Relaxed structures: I41/amd Sn(110) on Fm-3m Fe3Al(100)

5 cells of Sn(110) on 4 of Fe3Al(100), with [1-10] along [011]; the film is strained by +2.2% and −1.4% in the plane and +0.0% along its normal. The learned potential PET-MAD placed the film on the substrate, for up to three pairs of terminations. DFT then relaxed up to 6 Å on each side of the interface, with the rest of the substrate held and the rest of the film rigid, and the same atoms of each slab alone.

The strained slab of I41/amd Sn(110) alone (Sn30), relaxed in r2SCAN+rVV10:
30
Lattice="-8.1382 0 0 -4.0691 -8.1382 0 0 0 24" pbc="T T F"
Sn -5.06 -7.458 6.858
Sn -9.129 -5.83 6.858
Sn -5.061 -4.203 6.86
Sn -9.13 -2.576 6.859
Sn -5.06 -0.949 6.859
Sn -7.331 -7.587 8.772
Sn -3.263 -5.959 8.772
Sn -7.333 -4.331 8.773
Sn -3.263 -2.704 8.774
Sn -7.332 -1.077 8.772
Sn -9.384 -7.292 10.998
Sn -5.315 -5.664 10.998
Sn -9.384 -4.036 10.999
Sn -5.315 -2.408 10.998
Sn -1.246 -0.781 10.998
Sn -11.614 -7.585 12.991
Sn -7.545 -5.957 12.991
Sn -3.476 -4.33 12.991
Sn -7.545 -2.702 12.991
Sn -3.476 -1.074 12.991
Sn -5.509 -6.784 15.114
Sn -9.578 -5.156 15.114
Sn -5.509 -3.529 15.114
Sn -1.44 -1.901 15.114
Sn -5.509 -0.273 15.114
Sn -7.545 -7.592 17.114
Sn -3.476 -5.965 17.114
Sn -7.545 -4.337 17.114
Sn -3.476 -2.709 17.114
Sn -7.545 -1.082 17.114
